Relaxed structures from a DFT study of the asymmetric 56.4° tilt grain boundary about [111], (-5 9 -4)/(-18 7 11) in fcc Rh

They can include metastable forms and reference structures, such as a clean host or a free molecule. Learned potentials proposed many of the starting structures, and made any amorphous part.

A form of the boundary (Rh357), relaxed in r2SCAN:
357
Lattice="6.5829 0 -0.0021 -2.1943 24.311 0.0134 -2.1571 -9.9101 31.1393" pbc="T T T"
Rh 3.317 16.893 0.034
Rh 1.087 10.109 0.209
Rh 3.318 19.58 0.227
Rh 5.48 0.632 0.397
Rh 3.311 22.268 0.351
Rh 5.457 3.319 0.478
Rh 1.103 12.798 0.479
Rh 5.453 6.013 0.616
Rh 1.116 15.49 0.739
Rh 5.464 8.715 0.824
Rh 1.126 18.183 0.96
Rh -1.104 11.407 1.084
Rh 1.126 20.87 1.097
Rh 1.106 23.555 1.146
Rh 3.272 1.937 1.194
Rh 3.259 4.634 1.288
Rh -1.09 14.099 1.352
Rh 3.265 7.325 1.462
Rh -1.077 16.797 1.593
Rh 3.28 10.011 1.709
Rh -1.074 19.497 1.786
Rh -1.085 22.175 1.912
Rh 1.086 0.546 1.965
Rh 1.075 3.227 2.031
Rh 3.295 12.699 1.978
Rh 1.07 5.921 2.179
Rh 3.306 15.393 2.24
Rh 1.088 8.609 2.398
Rh 3.316 18.088 2.47
Rh 3.315 20.773 2.641
Rh 5.493 -0.851 2.749
Rh 1.103 11.292 2.66
Rh 5.484 1.824 2.757
Rh 5.469 4.523 2.821
Rh 1.115 13.982 2.93
Rh 5.475 7.224 2.982
Rh -1.093 9.902 3.23
Rh 1.125 16.682 3.179
Rh 1.128 19.384 3.384
Rh 1.118 22.064 3.45
Rh 3.288 0.434 3.457
Rh 3.268 3.149 3.514
Rh -1.079 12.588 3.5
Rh 3.264 5.843 3.674
Rh -1.069 15.289 3.763
Rh 3.278 8.517 3.908
Rh -1.065 17.995 4.001
Rh 3.291 11.195 4.172
Rh -1.065 20.689 4.202
Rh 1.084 -0.941 4.3
Rh 1.079 1.764 4.344
Rh 1.113 4.44 4.425
Rh 3.304 13.884 4.445
Rh 1.112 7.107 4.625
Rh 3.31 16.582 4.706
Rh 1.122 9.778 4.88
Rh 3.302 19.281 4.941
Rh 5.477 3.018 5.064
Rh 5.451 5.747 5.141
Rh 3.307 21.97 5.085
Rh 1.131 12.46 5.15
Rh 5.559 0.362 5.268
Rh -1.114 8.408 5.377
Rh 1.138 15.159 5.415
Rh -1.099 11.072 5.643
Rh 3.273 -1.002 5.735
Rh 3.36 1.682 5.654
Rh 1.132 17.875 5.66
Rh 3.355 4.353 5.807
Rh -1.09 13.764 5.91
Rh 1.116 20.592 5.882
Rh 3.347 7.005 6.041
Rh -1.084 16.466 6.173
Rh 3.352 9.669 6.302
Rh -1.09 19.184 6.422
Rh 1.31 0.368 6.569
Rh 3.365 12.342 6.576
Rh -1.089 21.936 6.658
Rh 0.062 4.274 6.843
Rh 3.367 15.029 6.853
Rh 0.071 6.908 7.09
Rh 3.358 17.731 7.122
Rh 2.071 2.839 7.409
Rh 0.073 9.562 7.361
Rh 3.351 20.402 7.395
Rh 4.93 -1.396 7.51
Rh 0.068 12.247 7.64
Rh 2.177 5.504 7.75
Rh 4.508 1.383 7.832
Rh 0.058 14.927 7.922
Rh 2.191 8.155 8.024
Rh 4.405 4.056 8.201
Rh 0.043 17.615 8.201
Rh 2.195 10.821 8.298
Rh 4.42 6.741 8.499
Rh 0.016 20.307 8.49
Rh 0.021 0.053 8.575
Rh 2.197 13.498 8.582
Rh -0.023 2.653 8.846
Rh 4.423 9.414 8.777
Rh 2.232 -1.387 8.854
Rh 2.196 16.178 8.867
Rh 4.422 12.088 9.071
Rh -0.014 5.317 9.196
Rh 2.196 18.845 9.173
Rh 2.224 1.208 9.382
Rh -2.165 14.761 9.37
Rh 4.412 -2.849 9.538
Rh 0.001 7.993 9.48
Rh -2.172 17.43 9.678
Rh 2.194 3.872 9.809
Rh 0.007 10.66 9.759
Rh 4.381 -0.221 9.931
Rh -2.166 20.081 10.011
Rh 2.206 6.552 10.133
Rh 0.009 13.328 10.054
Rh 4.382 2.44 10.327
Rh 0.008 15.999 10.349
Rh 2.217 9.223 10.423
Rh 0.028 -1.635 10.515
Rh 4.385 5.12 10.672
Rh 2.219 11.894 10.713
Rh 0.007 18.651 10.658
Rh 2.209 -3.034 11.032
Rh 0.001 1.028 10.962
Rh 4.4 7.799 10.974
Rh 2.217 14.565 11.015
Rh -0.009 3.69 11.308
Rh 4.408 10.473 11.271
Rh 2.216 17.225 11.33
Rh 2.201 -0.413 11.475
Rh -0.001 6.368 11.627
Rh -2.174 13.142 11.575
Rh 2.215 19.858 11.678
Rh 2.188 2.246 11.88
Rh 0.009 9.04 11.923
Rh -2.173 15.804 11.89
Rh 4.401 -1.823 12.06
Rh 2.191 4.926 12.225
Rh 0.015 11.713 12.226
Rh -2.173 18.449 12.232
Rh 4.39 0.83 12.45
Rh 2.2 7.602 12.536
Rh 0.016 14.38 12.538
Rh 0.018 -3.239 12.619
Rh 4.385 3.494 12.796
Rh 2.209 10.277 12.839
Rh 0.016 17.034 12.862
Rh 0.002 -0.605 13.04
Rh 4.392 6.171 13.116
Rh 2.213 12.95 13.152
Rh 0.012 19.668 13.215
Rh -0.006 2.057 13.41
Rh 4.405 8.848 13.424
Rh 2.212 15.61 13.479
Rh 2.203 -2.024 13.613
Rh -0.001 4.726 13.733
Rh -2.171 11.52 13.734
Rh 2.209 18.247 13.834
Rh 2.196 0.616 13.985
Rh 0.01 7.409 14.057
Rh -2.171 14.185 14.055
Rh 4.399 -3.435 14.202
Rh 2.195 3.284 14.329
Rh 0.021 10.088 14.367
Rh -2.173 16.833 14.398
Rh 4.389 -0.799 14.584
Rh 2.202 5.965 14.659
Rh 0.026 12.758 14.687
Rh -2.179 19.457 14.78
Rh 4.389 1.86 14.935
Rh 2.215 8.644 14.971
Rh 0.021 15.416 15.021
Rh 0.004 -2.225 15.154
Rh 4.392 4.531 15.26
Rh 2.222 11.317 15.28
Rh 0.017 18.054 15.382
Rh -0.002 0.427 15.517
Rh 4.402 7.209 15.57
Rh 2.223 13.99 15.627
Rh 2.204 -3.637 15.762
Rh 0 3.1 15.863
Rh -2.17 9.886 15.884
Rh 2.217 16.642 15.99
Rh 2.2 -0.999 16.123
Rh 0.006 5.773 16.172
Rh -2.167 12.557 16.209
Rh 4.401 -5.039 16.363
Rh 2.195 1.659 16.457
Rh 0.019 8.452 16.484
Rh -2.167 15.216 16.56
Rh 4.394 -2.416 16.745
Rh 2.201 4.33 16.777
Rh 0.027 11.133 16.815
Rh -2.178 17.852 16.942
Rh 4.392 0.233 17.089
Rh 2.211 7.008 17.087
Rh 0.026 13.801 17.159
Rh 0.013 -3.83 17.31
Rh 4.392 2.897 17.409
Rh 2.223 9.691 17.411
Rh 0.019 16.442 17.531
Rh 0.01 -1.193 17.664
Rh -2.184 5.57 17.72
Rh 2.227 12.36 17.734
Rh 2.209 -5.25 17.929
Rh 0.009 1.467 17.992
Rh -2.171 8.246 18.027
Rh 2.219 15.023 18.104
Rh 2.205 -2.617 18.282
Rh 0.012 4.14 18.304
Rh -2.163 10.923 18.348
Rh 2.203 17.656 18.525
Rh 2.205 0.037 18.606
Rh 0.021 6.815 18.608
Rh -2.168 13.587 18.693
Rh 4.394 -4.032 18.912
Rh 2.206 2.704 18.917
Rh 0.03 9.491 18.919
Rh -2.18 16.24 19.083
Rh 2.212 5.377 19.221
Rh 4.395 -1.387 19.254
Rh 0.033 12.171 19.264
Rh 0.007 -5.441 19.465
Rh 2.222 8.049 19.517
Rh 4.396 1.275 19.569
Rh 0.021 14.83 19.669
Rh 0.005 -2.808 19.813
Rh 2.23 10.727 19.836
Rh -2.186 3.944 19.873
Rh 0.005 -0.148 20.129
Rh 0.012 17.451 20.111
Rh -2.179 6.618 20.17
Rh 2.22 13.389 20.182
Rh 0.002 2.523 20.431
Rh 2.214 -4.234 20.486
Rh -2.164 9.297 20.472
Rh 2.193 16.052 20.629
Rh 0.004 5.194 20.721
Rh 2.214 -1.582 20.794
Rh -2.16 11.978 20.817
Rh 0.016 7.865 21.01
Rh 4.388 -5.664 21.132
Rh 2.212 1.089 21.09
Rh -2.159 14.638 21.213
Rh 0.028 10.545 21.335
Rh 2.214 3.757 21.385
Rh 4.394 -3.013 21.466
Rh -2.191 17.266 21.605
Rh 2.22 6.424 21.664
Rh 4.387 -0.344 21.773
Rh -0.003 13.209 21.761
Rh 2.235 9.101 21.947
Rh 0.025 -4.427 21.971
Rh -2.201 2.329 22.073
Rh 0.025 -1.761 22.276
Rh 2.245 11.765 22.298
Rh -0.01 15.804 22.29
Rh -2.202 5.004 22.366
Rh 0.025 0.919 22.562
Rh -2.199 7.676 22.645
Rh 2.201 14.364 22.569
Rh 2.206 -5.89 22.654
Rh 0.027 3.596 22.846
Rh 2.178 -3.198 22.943
Rh -2.183 10.361 22.943
Rh 0.03 6.262 23.12
Rh 2.163 -0.509 23.221
Rh -2.286 13.035 23.312
Rh 0.044 8.914 23.394
Rh 2.153 2.17 23.503
Rh -2.708 15.813 23.633
Rh -1.13 -5.985 23.749
Rh 0.151 11.578 23.735
Rh 2.148 4.855 23.783
Rh -1.137 -3.313 24.022
Rh 2.151 7.509 24.053
Rh -1.146 -0.612 24.291
Rh 2.159 10.143 24.301
Rh 3.31 -7.519 24.486
Rh -1.143 2.075 24.567
Rh 0.911 14.049 24.575
Rh 3.311 -4.766 24.721
Rh -1.131 4.748 24.842
Rh 3.306 -2.049 24.971
Rh -1.125 7.412 25.103
Rh 3.311 0.653 25.234
Rh 1.105 -6.175 25.262
Rh -1.133 10.064 25.336
Rh -1.052 15.419 25.409
Rh 1.089 -3.457 25.484
Rh 3.321 3.346 25.501
Rh -1.138 12.735 25.49
Rh 1.084 -0.742 25.728
Rh 3.335 6.01 25.766
Rh -3.337 14.055 25.875
Rh 1.09 1.957 25.993
Rh -3.23 8.67 26.003
Rh -1.085 -7.553 26.059
Rh -3.256 11.399 26.079
Rh -1.081 -4.864 26.203
Rh 1.1 4.639 26.264
Rh -1.089 -2.165 26.438
Rh 1.11 7.31 26.519
Rh -1.082 0.534 26.698
Rh 1.108 9.978 26.719
Rh 1.142 12.653 26.8
Rh 1.137 15.358 26.843
Rh 3.286 -6.271 26.942
Rh -1.07 3.222 26.971
Rh 3.286 -3.578 27.142
Rh -1.056 5.9 27.236
Rh 3.291 -0.872 27.381
Rh -1.043 8.574 27.47
Rh 3.3 1.829 27.643
Rh -1.046 11.268 27.63
Rh 1.104 -7.647 27.694
Rh -1.066 13.983 27.687
Rh 1.093 -4.967 27.76
Rh 3.315 4.515 27.914
Rh 1.096 -2.265 27.965
Rh 1.106 0.435 28.214
Rh -3.253 7.193 28.162
Rh -3.247 9.894 28.322
Rh -3.262 12.593 28.387
Rh -3.271 15.268 28.395
Rh -1.093 -6.356 28.502
Rh 1.118 3.125 28.484
Rh -1.094 -3.671 28.673
Rh 1.133 5.808 28.745
Rh -1.085 -0.976 28.904
Rh 1.151 8.496 28.965
Rh 1.147 11.19 29.113
Rh 3.306 -7.758 29.231
Rh -1.074 1.718 29.166
Rh 1.135 13.871 29.178
Rh 3.296 -5.08 29.357
Rh -1.058 4.406 29.435
Rh 3.299 -2.38 29.551
Rh -1.044 7.092 29.681
Rh 3.311 0.318 29.792
Rh -1.037 9.783 29.855
Rh 1.115 -9.138 29.997
Rh 1.096 -6.453 30.047
Rh -1.051 12.48 29.95
Rh 3.326 3.01 30.06
Rh 1.096 -3.766 30.184
Rh -3.243 5.702 30.319
Rh 1.105 -1.073 30.405
Rh -3.231 8.404 30.528
Rh 1.119 1.619 30.665
Rh -3.235 11.099 30.665
Rh -3.258 13.785 30.747
Rh -1.089 -7.851 30.793
Rh -1.097 -5.163 30.917
Rh 1.134 4.308 30.934
Rh -1.095 -2.476 31.11

A form of the boundary (Rh357), relaxed in r2SCAN:
357
Lattice="6.5829 0 -0.0012 -2.1943 24.311 0.0062 2.2059 -3.0074 31.1532" pbc="T T T"
Rh 3.291 0 0
Rh 3.262 2.681 0.083
Rh 3.254 5.367 0.195
Rh -1.079 14.852 0.248
Rh 3.265 8.065 0.39
Rh -1.065 17.555 0.466
Rh 3.283 10.76 0.628
Rh -1.061 20.253 0.636
Rh 1.085 1.295 0.823
Rh -1.075 22.932 0.76
Rh 1.063 3.974 0.924
Rh 3.301 13.453 0.881
Rh 1.066 6.664 1.091
Rh 3.318 16.149 1.12
Rh 1.084 9.359 1.311
Rh 3.328 18.845 1.325
Rh 3.322 21.529 1.479
Rh 5.493 -0.114 1.562
Rh 5.458 2.561 1.628
Rh 1.102 12.05 1.56
Rh 5.444 5.257 1.749
Rh 1.119 14.744 1.809
Rh 5.457 7.965 1.931
Rh 1.13 17.443 2.036
Rh 5.475 10.657 2.171
Rh 1.134 20.133 2.219
Rh 1.126 22.796 2.311
Rh 3.278 1.165 2.36
Rh 3.253 3.869 2.44
Rh 5.493 13.349 2.425
Rh 3.257 6.572 2.59
Rh -1.076 16.049 2.665
Rh 3.275 9.262 2.817
Rh -1.069 18.75 2.878
Rh 1.102 -0.214 3.148
Rh 3.293 11.951 3.069
Rh -1.069 21.434 3.06
Rh 1.071 2.465 3.201
Rh 1.061 5.168 3.314
Rh 3.308 14.647 3.318
Rh 1.081 7.862 3.509
Rh 3.316 17.348 3.553
Rh 1.099 10.547 3.751
Rh 3.325 20.039 3.762
Rh 5.491 1.067 3.922
Rh 3.32 22.711 3.905
Rh 5.461 3.763 3.968
Rh 1.115 13.237 4.004
Rh 5.47 6.48 4.094
Rh 1.126 15.936 4.247
Rh 5.486 9.159 4.323
Rh 1.134 18.641 4.472
Rh 3.306 -0.328 4.65
Rh 5.503 11.841 4.578
Rh 3.256 2.375 4.68
Rh 1.138 21.335 4.652
Rh 3.253 5.091 4.791
Rh 5.516 14.537 4.83
Rh 3.271 7.77 5.011
Rh -1.06 17.243 5.071
Rh 3.287 10.445 5.26
Rh -1.056 19.945 5.298
Rh 3.302 13.132 5.516
Rh -1.057 22.634 5.504
Rh 1.082 0.992 5.555
Rh 1.099 3.688 5.556
Rh 1.104 6.364 5.736
Rh 3.311 15.83 5.77
Rh 1.117 9.033 5.977
Rh 3.317 18.532 6.013
Rh 5.449 2.231 6.232
Rh 1.13 11.712 6.229
Rh 3.311 21.233 6.239
Rh 5.432 5.009 6.25
Rh 5.549 -0.405 6.417
Rh 5.461 7.667 6.473
Rh 1.14 14.406 6.478
Rh 5.48 10.32 6.724
Rh 1.143 17.114 6.725
Rh 3.324 0.874 6.854
Rh 3.349 3.627 6.922
Rh 5.492 13.006 6.977
Rh 1.136 19.833 6.955
Rh 3.34 6.264 7.149
Rh 5.501 15.711 7.233
Rh 1.133 22.534 7.201
Rh 3.349 8.92 7.396
Rh -1.077 18.417 7.487
Rh 3.365 11.593 7.65
Rh -1.078 21.141 7.735
Rh 6.618 3.563 7.946
Rh 3.374 14.278 7.908
Rh 1.157 -0.409 7.997
Rh 0.049 6.172 8.191
Rh 3.372 16.982 8.17
Rh 3.36 19.693 8.434
Rh 2.024 2.131 8.48
Rh 0.056 8.809 8.453
Rh 0.067 11.486 8.708
Rh 3.364 22.378 8.725
Rh 4.708 0.564 8.883
Rh 2.15 4.772 8.855
Rh 0.077 14.169 8.966
Rh 2.17 7.412 9.124
Rh 0.076 16.863 9.236
Rh 4.376 3.306 9.289
Rh 2.181 10.065 9.377
Rh 0.058 19.565 9.52
Rh 4.395 5.994 9.599
Rh 2.196 12.741 9.636
Rh 0.017 22.229 9.844
Rh 6.554 1.893 9.907
Rh 4.404 8.651 9.868
Rh 2.207 15.431 9.903
Rh 4.417 11.32 10.129
Rh 2.211 18.123 10.187
Rh 6.539 4.577 10.301
Rh 2.175 0.471 10.383
Rh 4.427 14.005 10.395
Rh 2.214 20.791 10.505
Rh 6.557 7.227 10.582
Rh 4.432 16.692 10.682
Rh -0.009 9.897 10.837
Rh 4.403 -0.92 10.924
Rh 2.169 3.134 10.898
Rh 4.427 19.372 10.999
Rh 0.006 12.572 11.096
Rh 2.178 5.806 11.244
Rh 4.351 1.696 11.368
Rh 0.018 15.252 11.366
Rh 4.42 22.024 11.363
Rh 2.187 8.465 11.521
Rh 0.023 17.932 11.663
Rh 4.356 4.376 11.771
Rh 2.206 11.131 11.777
Rh 6.574 0.295 11.945
Rh 2.222 13.809 12.041
Rh 0.021 20.586 12
Rh 4.367 7.042 12.078
Rh 4.385 9.707 12.343
Rh 2.233 16.491 12.328
Rh 6.534 2.946 12.38
Rh 2.193 -1.117 12.46
Rh 4.403 12.38 12.603
Rh 6.55 5.617 12.739
Rh 2.233 19.161 12.653
Rh 2.16 1.515 12.939
Rh 4.417 15.059 12.882
Rh 6.563 8.278 13.019
Rh 2.22 21.796 13.037
Rh 4.428 17.734 13.198
Rh 2.153 4.177 13.338
Rh -0.001 10.945 13.279
Rh 4.379 0.11 13.47
Rh 0.017 13.619 13.544
Rh 4.424 20.388 13.562
Rh 2.165 6.845 13.661
Rh 0.03 16.295 13.835
Rh 4.35 2.758 13.88
Rh 2.184 9.513 13.933
Rh 6.593 -1.307 14.015
Rh 4.355 5.42 14.23
Rh 2.202 12.184 14.192
Rh 0.034 18.96 14.182
Rh 6.556 1.332 14.465
Rh 4.372 8.087 14.521
Rh 2.219 14.858 14.468
Rh 0.019 21.594 14.592
Rh 6.546 3.983 14.845
Rh 4.392 10.756 14.782
Rh 2.228 17.525 14.782
Rh 2.181 -0.088 15.036
Rh 4.41 13.427 15.045
Rh 6.558 6.649 15.176
Rh 2.223 20.174 15.16
Rh 4.426 16.098 15.344
Rh 6.577 9.32 15.448
Rh 2.162 2.55 15.459
Rh 4.392 -1.5 15.577
Rh 0.012 11.991 15.706
Rh 4.426 18.761 15.696
Rh 2.162 5.213 15.811
Rh 4.366 1.137 15.995
Rh 0.031 14.662 15.979
Rh 2.178 7.884 16.109
Rh 4.408 21.399 16.118
Rh 0.042 17.328 16.309
Rh 4.361 3.786 16.373
Rh 2.197 10.555 16.373
Rh 6.57 -0.282 16.562
Rh 2.216 13.225 16.633
Rh 4.37 6.453 16.687
Rh 0.033 19.979 16.689
Rh 2.234 15.891 16.925
Rh 6.555 2.351 16.973
Rh 4.387 9.127 16.963
Rh -0.004 22.618 17.14
Rh 4.405 11.798 17.221
Rh 6.559 5.016 17.319
Rh 2.239 18.553 17.274
Rh 4.424 14.466 17.493
Rh 2.165 0.923 17.592
Rh 6.572 7.692 17.61
Rh 2.21 21.201 17.685
Rh 4.435 17.134 17.816
Rh 6.589 10.367 17.875
Rh 2.161 3.577 17.956
Rh 4.369 -0.485 18.117
Rh 0.025 13.033 18.136
Rh 4.429 19.796 18.215
Rh 2.172 6.252 18.272
Rh 0.039 15.694 18.416
Rh 4.356 2.151 18.501
Rh 2.186 8.931 18.551
Rh 4.396 22.428 18.694
Rh 4.356 4.82 18.826
Rh 2.203 11.604 18.811
Rh 0.055 18.366 18.774
Rh 4.367 7.502 19.114
Rh 2.222 14.269 19.077
Rh 6.567 0.725 19.155
Rh 0.015 21.016 19.21
Rh 4.382 10.18 19.377
Rh 2.233 16.935 19.383
Rh 6.565 3.379 19.491
Rh 4.401 12.846 19.634
Rh 2.169 -0.713 19.791
Rh 6.571 6.059 19.789
Rh 2.238 19.615 19.786
Rh 4.411 15.505 19.911
Rh 6.583 8.739 20.058
Rh 2.162 1.939 20.155
Rh 2.186 22.231 20.23
Rh 6.598 11.414 20.318
Rh 4.42 18.177 20.256
Rh 2.157 4.619 20.473
Rh 4.375 0.52 20.65
Rh 0.032 14.084 20.572
Rh 2.161 7.306 20.759
Rh 4.413 20.84 20.771
Rh 0.05 16.734 20.853
Rh 4.378 3.188 20.967
Rh 2.172 9.991 21.026
Rh 0.035 19.418 21.247
Rh 6.572 -0.918 21.31
Rh 4.382 5.88 21.251
Rh 2.184 12.66 21.286
Rh 4.392 8.57 21.519
Rh 6.531 1.746 21.634
Rh 2.194 15.317 21.555
Rh 4.407 11.246 21.778
Rh 6.512 4.448 21.918
Rh 2.213 18.005 21.865
Rh 4.419 13.899 22.03
Rh 6.512 7.142 22.188
Rh 4.439 16.539 22.3
Rh 1.881 20.747 22.272
Rh 3.225 -1.067 22.43
Rh 6.521 9.825 22.446
Rh 3.229 1.618 22.721
Rh 6.532 12.502 22.702
Rh 4.565 19.18 22.674
Rh 3.216 4.329 22.984
Rh 6.54 15.139 22.963
Rh 3.214 7.034 23.246
Rh -0.029 17.748 23.208
Rh 5.432 21.72 23.157
Rh 7.667 0.17 23.419
Rh 3.223 9.718 23.504
Rh 7.666 2.894 23.667
Rh 3.239 12.391 23.758
Rh 1.087 5.6 23.921
Rh 5.456 -1.223 23.953
Rh 3.249 15.047 24.005
Rh 5.452 1.478 24.2
Rh 1.096 8.305 24.177
Rh 3.239 17.684 24.233
Rh 3.265 20.437 24.3
Rh 5.445 4.197 24.43
Rh 1.109 10.991 24.43
Rh 5.449 6.905 24.676
Rh 1.128 13.644 24.682
Rh 1.04 21.716 24.737
Rh 3.278 0.078 24.916
Rh 5.459 9.599 24.925
Rh 1.157 16.302 24.904
Rh 1.14 19.08 24.922
Rh 3.272 2.779 25.142
Rh 5.472 12.278 25.177
Rh 3.278 5.481 25.385
Rh 5.485 14.947 25.418
Rh 3.287 8.179 25.639
Rh 5.49 17.623 25.598
Rh 5.506 20.319 25.599
Rh 7.646 -1.323 25.65
Rh 7.645 1.366 25.856
Rh 3.302 10.866 25.894
Rh 7.649 4.068 26.083
Rh 3.318 13.541 26.143
Rh 1.073 6.774 26.324
Rh 3.335 16.22 26.363
Rh 5.451 -0.024 26.502
Rh 3.333 18.936 26.474
Rh 3.283 21.639 26.505
Rh 1.086 9.47 26.577
Rh 5.455 2.67 26.682
Rh 1.103 12.152 26.832
Rh 5.463 5.375 26.907
Rh 1.118 14.831 27.06
Rh 3.268 -1.4 27.25
Rh 5.474 8.074 27.15
Rh 1.127 17.548 27.186
Rh 1.098 20.244 27.232
Rh 3.264 1.272 27.392
Rh 5.489 10.764 27.404
Rh 3.272 3.963 27.602
Rh 5.508 13.449 27.645
Rh 3.281 6.664 27.836
Rh 5.528 16.143 27.84
Rh 5.518 18.846 27.953
Rh 5.487 21.525 28.007
Rh 7.657 -0.123 28.094
Rh 3.296 9.36 28.086
Rh 7.658 2.561 28.276
Rh 3.314 12.049 28.338
Rh 7.665 5.262 28.489
Rh 3.331 14.739 28.564
Rh 1.096 7.962 28.73
Rh 3.335 17.442 28.714
Rh 5.463 -1.485 28.844
Rh 3.311 20.146 28.794
Rh 5.455 1.178 28.935
Rh 1.113 10.654 28.983
Rh 5.459 3.868 29.119
Rh 1.132 13.346 29.223
Rh 5.47 6.567 29.345
Rh 1.145 16.054 29.405
Rh 1.131 18.75 29.526
Rh 5.486 9.261 29.594
Rh 1.096 21.425 29.592
Rh 3.267 -0.218 29.675
Rh 3.261 2.466 29.829
Rh 5.505 11.952 29.843
Rh 3.271 5.162 30.034
Rh 5.522 14.647 30.063
Rh 5.526 17.338 30.231
Rh 3.287 7.858 30.274
Rh 5.504 20.016 30.331
Rh 7.664 -1.621 30.394
Rh 7.649 1.058 30.518
Rh 3.305 10.551 30.526
Rh 7.653 3.756 30.688
Rh 3.324 13.246 30.765
Rh 7.668 6.459 30.906
Rh 3.335 15.944 30.959
Rh 3.326 18.63 31.071
Rh 1.109 9.148 31.153
